Relaxed point defects in Mn3Ta7O20 (Cmmm)

Each is one defect in a periodic cell, named by the atoms that it adds and removes. Nearby atoms may have rearranged, and its site needn't be the most stable one. Unless it was free, the lattice is the bulk crystal's, which may come from another functional.

One O vacancy (Mn12O79Ta28, net moment 58 μB), relaxed in r2SCAN:
119
Lattice="-6.72 -6.7725 0 -13.4408 0.0009 0 -26.8817 0.0018 -15.5003" pbc="T T T"
Mn -40.321 -6.741 -15.496
O -34.856 -3.365 -15.496
O -32.351 -3.365 -15.495
Mn -33.601 -6.768 -15.439
Ta -43.658 -6.718 -13.921
Ta -33.601 -3.394 -13.921
Ta -40.325 -3.305 -13.926
Ta -30.261 -0.019 -13.931
O -40.323 -5.378 -13.802
O -33.599 -5.336 -13.821
O -36.975 -4.769 -13.822
O -30.229 -4.764 -13.826
O -36.933 -1.982 -13.81
O -30.275 -1.984 -13.824
O -33.601 -1.391 -13.792
O -26.88 -1.414 -13.82
O -35.564 -6.76 -12.598
O -31.636 -6.767 -12.589
O -38.337 -6.753 -12.498
O -28.865 -6.764 -12.495
Ta -36.957 -3.374 -12.471
O -34.978 -3.413 -12.478
O -32.221 -3.41 -12.487
O -28.275 -3.396 -12.529
O -25.497 -3.399 -12.514
Ta -40.32 -6.746 -12.443
Ta -30.25 -3.359 -12.374
Ta -33.599 -6.683 -12.289
Mn -36.814 -6.72 -10.865
Mn -30.394 -6.69 -10.851
O -30.163 -2.064 -10.869
O -23.601 -2.073 -10.853
O -26.895 -5.512 -10.803
O -30.251 -4.613 -10.833
O -23.51 -4.611 -10.82
Mn -33.597 -3.966 -10.834
Mn -26.89 -3.341 -10.843
O -20.157 -1.278 -10.843
O -26.891 -1.24 -10.838
Ta -33.596 -6.51 -9.481
Ta -23.563 -3.301 -9.389
Ta -20.187 -0.09 -9.399
Ta -30.194 -3.307 -9.296
O -28.232 -3.376 -9.152
O -25.523 -3.388 -9.165
O -21.611 -3.261 -9.203
O -32.155 -3.246 -9.19
O -22.154 -0.044 -9.171
O -18.184 -0.001 -9.174
O -35.551 -6.692 -9.125
O -31.651 -6.743 -9.12
Ta -20.162 -3.538 -7.925
Ta -23.534 -6.709 -7.789
O -30.237 -4.771 -7.799
O -23.525 -4.696 -7.768
Ta -30.255 -6.762 -7.741
O -26.887 -5.456 -7.739
Ta -26.869 -3.439 -7.706
O -23.562 -2.037 -7.735
O -16.754 -1.947 -7.7
O -20.157 -1.35 -7.748
O -20.151 -5.434 -7.58
O -26.886 -1.438 -7.635
O -21.537 -3.392 -6.382
O -18.783 -3.399 -6.396
O -24.896 -6.747 -6.327
O -22.152 -6.747 -6.311
O -14.831 -3.453 -6.324
O -25.482 -3.44 -6.311
O -22.145 -0.016 -6.325
O -11.453 -0.018 -6.31
Ta -16.847 -3.387 -6.223
Ta -20.153 -0.079 -6.182
Ta -13.469 -0.141 -6.194
Ta -23.464 -3.382 -6.141
O -26.89 -5.545 -4.686
O -16.822 -4.657 -4.65
O -23.496 -4.648 -4.672
Mn -20.147 -3.433 -4.708
O -23.507 -2.123 -4.676
O -16.81 -2.124 -4.661
O -20.149 -1.294 -4.685
Mn -16.798 -0.018 -4.653
Mn -16.808 -6.761 -4.639
O -20.15 -5.548 -4.647
Mn -13.447 -3.421 -4.635
O -13.453 -1.295 -4.627
Ta -20.159 -6.718 -3.076
Ta -13.442 -6.744 -3.073
Ta -16.802 -3.396 -3.128
O -21.535 -3.394 -2.989
O -18.778 -3.394 -2.974
O -14.833 -3.395 -2.971
O -12.053 -3.394 -2.984
Ta -10.075 -3.396 -3.048
O -18.185 -0.002 -2.989
O -15.415 -0.003 -2.97
O -11.466 -0.013 -2.966
O -8.695 -0.011 -2.984
O -20.161 -5.369 -1.662
O -13.439 -5.372 -1.708
O -16.802 -4.79 -1.686
O -10.077 -4.79 -1.699
O -16.807 -1.993 -1.683
O -10.072 -1.992 -1.697
O -13.441 -1.399 -1.672
O -6.719 -1.396 -1.697
Ta -6.718 -3.364 -1.555
Ta -3.358 -0.039 -1.553
Ta -16.803 -6.75 -1.544
Ta -13.44 -3.341 -1.546
O -11.345 -6.766 -0.013
O -8.835 -6.769 -0.007
Mn -16.802 -3.389 -0.002
O -14.694 -3.394 -0.007
O -12.183 -3.394 -0.007
Mn -10.079 -3.384 -0.007
O -11.324 -0.003 -0.003
O -8.814 -0.001 -0.008
